Relaxed surfaces of InCd11 (Amm2)

Miller indices refer to the conventional cell with roughly a = 11.1 Å, b = 3.0 Å, c = 15.6 Å. A slab's termination, or an adsorbate's site, needn't be the most stable one. Unless it was free, the lattice is the bulk crystal's, which may come from another functional.

A (100) slab (11 Cd and 1 In atoms), relaxed in r2SCAN with the first 6 atoms held:
12
Lattice="3.0292 0 0 1.5146 7.6558 0 0 0 23.0906" pbc="T T F"
Cd 3.029 0.011 10.09
Cd 1.515 2.566 10.09
Cd 3.029 5.103 10.09
Cd 3.029 6.763 12.896
Cd 3.029 1.663 12.951
Cd 1.515 4.214 12.989
Cd 3.029 1.695 7.282
Cd 1.515 4.243 7.252
Cd 3.029 6.794 7.284
Cd 3.029 5.143 15.745
In 3.029 0.07 15.767
Cd 1.515 2.669 15.815

A (100) slab (11 Cd and 1 In atoms), relaxed in r2SCAN with the first 6 atoms held:
12
Lattice="3.0292 0 0 1.5146 7.6558 0 0 0 23.1956" pbc="T T F"
Cd 3.029 6.763 9.996
Cd 3.029 1.663 10.051
Cd 1.515 4.214 10.09
In 3.029 0.066 13.001
Cd 1.515 2.659 13.001
Cd 3.029 5.147 13.001
Cd 1.511 2.551 7.219
Cd 3.026 5.093 7.193
Cd 4.541 7.653 7.213
Cd 1.524 4.248 15.814
Cd 3.038 1.694 15.878
Cd 3.04 6.793 15.924

A (302) slab (44 Cd and 4 In atoms), relaxed in r2SCAN with the first 17 atoms held:
48
Lattice="3.0292 0 0 1.5146 25.7405 0 0 0 27.7386" pbc="T T F"
Cd 3.029 11.048 11.336
Cd 3.029 18.34 11.881
Cd 1.515 25.086 11.927
Cd 3.029 6.658 12.365
Cd 1.515 13.328 12.49
Cd 1.515 20.645 12.986
In 1.515 1.643 13.09
Cd 1.515 8.975 13.432
Cd 3.029 15.592 13.635
Cd 3.029 22.939 14.103
Cd 3.029 3.956 14.26
Cd 3.029 11.23 14.635
Cd 1.515 17.879 14.793
Cd 1.515 25.171 15.337
Cd 1.515 6.176 15.384
Cd 1.515 13.489 15.821
Cd 3.029 20.159 15.946
Cd 1.504 15.518 7.346
Cd 3.027 9.038 7.461
Cd 1.521 4.017 7.991
Cd 1.548 23.158 8.017
Cd 1.511 11.406 8.46
Cd 3.012 17.818 8.623
Cd 3.033 6.388 8.924
In 1.47 20.453 9.029
Cd 3.047 25.412 9.147
Cd 3.024 13.77 9.368
Cd 3.039 2.122 9.767
Cd 1.516 8.611 10.315
Cd 1.511 16 10.752
Cd 3.027 22.552 10.992
Cd 1.519 4.326 11.271
Cd 1.515 1.799 16.422
In 3.028 8.687 16.448
Cd 3.029 15.98 16.823
Cd 1.515 22.508 16.973
Cd 3.03 4.234 17.404
Cd 1.516 18.282 18.17
Cd 3.031 24.725 18.381
Cd 3.03 13.491 18.609
Cd 1.515 11.012 18.819
Cd 1.516 6.222 19.091
Cd 3.031 20.568 19.247
Cd 3.03 1.328 19.28
Cd 3.03 8.651 19.557
In 1.515 15.863 19.955
Cd 1.516 22.923 20.284
Cd 1.515 3.603 20.365

A (001) slab (22 Cd and 2 In atoms), relaxed in r2SCAN with the first 8 atoms held:
24
Lattice="3.0292 0 0 0 11.6218 0 0 0 28.0954" pbc="T T F"
Cd 0 3.005 12.29
Cd 0 8.617 12.29
In 1.515 0 13.25
Cd 1.515 5.811 13.194
Cd 1.515 2.95 14.846
Cd 1.515 8.672 14.846
Cd 0 5.811 15.749
Cd 0 0 15.842
Cd 0 3.048 7.241
Cd 0 8.574 7.241
Cd 1.515 0 7.3
Cd 1.515 5.811 7.664
Cd 1.515 2.701 9.799
Cd 1.515 8.921 9.799
Cd 0 0 10.226
Cd 0 5.811 10.407
Cd 0 2.872 17.578
Cd 0 8.75 17.578
Cd 1.515 5.811 18.233
Cd 1.515 0 18.409
Cd 1.515 2.974 20.335
Cd 1.515 8.648 20.335
Cd 0 5.811 20.807
In 0 0 21.147

A (101) slab (33 Cd and 3 In atoms), relaxed in r2SCAN with the first 16 atoms held:
36
Lattice="3.0292 0 0 0 19.2227 0 0 0 28.41" pbc="T T F"
Cd 1.515 10.727 11.819
Cd 0 1.19 11.875
Cd 1.515 6.275 11.963
Cd 0 15.767 12.121
Cd 1.515 3.172 13.379
Cd 0 12.748 13.353
Cd 0 8.278 13.552
Cd 1.515 17.836 13.622
In 0 5.223 14.936
Cd 1.515 14.79 14.903
Cd 0 0.668 15.134
Cd 1.515 10.287 15.125
Cd 0 16.825 16.447
Cd 1.515 7.288 16.504
Cd 0 12.373 16.591
Cd 1.515 2.642 16.75
Cd 1.515 14.588 7.228
Cd 0 4.57 7.374
Cd 1.515 9.809 8.043
Cd 0 12.282 8.311
Cd 1.515 2.34 8.51
Cd 1.515 6.806 8.498
Cd 0 16.379 9.044
In 1.515 18.921 9.645
Cd 0 8.572 10.417
Cd 1.515 13.71 10.534
Cd 0 4.122 10.587
Cd 1.515 18.945 17.806
Cd 0 9.334 18.289
Cd 1.515 14.506 18.29
Cd 0 4.728 18.395
Cd 0 1.878 19.529
Cd 1.515 7.022 19.617
In 1.515 11.744 19.593
Cd 0 16.641 19.733
Cd 1.515 18.939 20.95
